Relaxed structures from a DFT study of gaseous dmamp; name: 1-dimethylamino-2-methyl-2-propoxyl radical

They can include metastable forms and fragments. An ion may have rearranged or come apart. Learned potentials proposed many of the starting structures.

The neutral form of the molecule with SMILES CN(C)CC(C)(C)[O] (6 C, 14 H, 1 N and 1 O atoms, doublet), relaxed in ωB97X-D3(BJ):
22
pbc="F F F"
C 2.1 0.275 0.64
N 1.09 1.035 -0.069
C 1.353 1.205 -1.481
C -0.273 0.858 0.282
C -1.044 -0.504 -0.154
C -2.504 -0.282 0.29
C -0.437 -1.735 0.537
O -0.95 -0.56 -1.5
H 2.281 -0.729 0.21
H 3.056 0.824 0.617
H 1.804 0.149 1.692
H 0.684 1.973 -1.898
H 1.182 0.268 -2.051
H 2.394 1.531 -1.629
H -0.865 1.672 -0.161
H -0.384 0.891 1.378
H -2.925 0.607 -0.201
H -3.11 -1.155 0.004
H -2.571 -0.158 1.383
H -0.345 -1.592 1.626
H 0.552 -1.966 0.121
H -1.087 -2.606 0.362

The cation of the molecule with SMILES CN(C)CC(C)(C)[O] (6 C, 14 H, 1 N and 1 O atoms, charge +1, singlet), relaxed in ωB97X-D3(BJ):
22
pbc="F F F"
C -1.803 1.228 -0.834
N -1.473 0.377 0.054
C -2.32 -0.78 0.389
C -0.19 0.504 0.79
C 1.022 0.124 -0.08
C 0.94 -1.307 -0.612
C 2.282 0.335 0.762
O 0.969 1.059 -1.161
H 1.732 0.928 -1.737
H -2.737 1.093 -1.388
H -1.145 2.077 -1.034
H -3.193 -0.807 -0.273
H -1.727 -1.696 0.272
H -2.641 -0.683 1.435
H -0.092 1.549 1.111
H -0.253 -0.139 1.676
H 0.071 -1.442 -1.275
H 1.84 -1.535 -1.203
H 0.893 -2.041 0.207
H 2.305 -0.345 1.627
H 3.175 0.128 0.152
H 2.345 1.374 1.121

The anion of the molecule with SMILES CN(C)CC(C)(C)[O] (6 C, 14 H, 1 N and 1 O atoms, charge -1, singlet), relaxed in ωB97X-D3(BJ):
22
pbc="F F F"
C 2.014 -0.804 -1.333
N 1.2 0.061 -0.513
C 1.983 0.648 0.565
C 0.008 -0.628 -0.016
C -1.091 0.297 0.613
C -1.534 1.312 -0.481
C -2.302 -0.642 0.899
O -0.683 0.924 1.744
H 1.436 -1.177 -2.195
H 2.887 -0.249 -1.72
H 2.403 -1.692 -0.774
H 2.736 1.342 0.148
H 2.521 -0.136 1.153
H 1.282 1.165 1.244
H -0.419 -1.182 -0.873
H 0.29 -1.38 0.759
H -2.353 1.928 -0.072
H -1.881 0.832 -1.418
H -0.689 1.975 -0.721
H -2.002 -1.402 1.642
H -2.7 -1.156 0.001
H -3.106 -0.036 1.349

The neutral form of the molecule with SMILES CC(=O)CN(C)C (5 C, 11 H, 1 N and 1 O atoms, singlet), relaxed in ωB97X-D3(BJ):
18
pbc="F F F"
C 2.191 0.761 -0.161
C 1.611 -0.624 -0.335
O 2.284 -1.627 -0.234
C 0.131 -0.715 -0.699
N -0.691 0.232 0.034
C -0.806 -0.147 1.435
C -2 0.399 -0.576
H 1.769 1.232 0.739
H 3.284 0.697 -0.073
H 1.906 1.404 -1.008
H -0.189 -1.77 -0.574
H 0.068 -0.477 -1.775
H -1.358 0.629 1.987
H 0.192 -0.243 1.89
H -1.334 -1.116 1.57
H -2.573 1.157 -0.02
H -2.594 -0.541 -0.586
H -1.89 0.748 -1.614
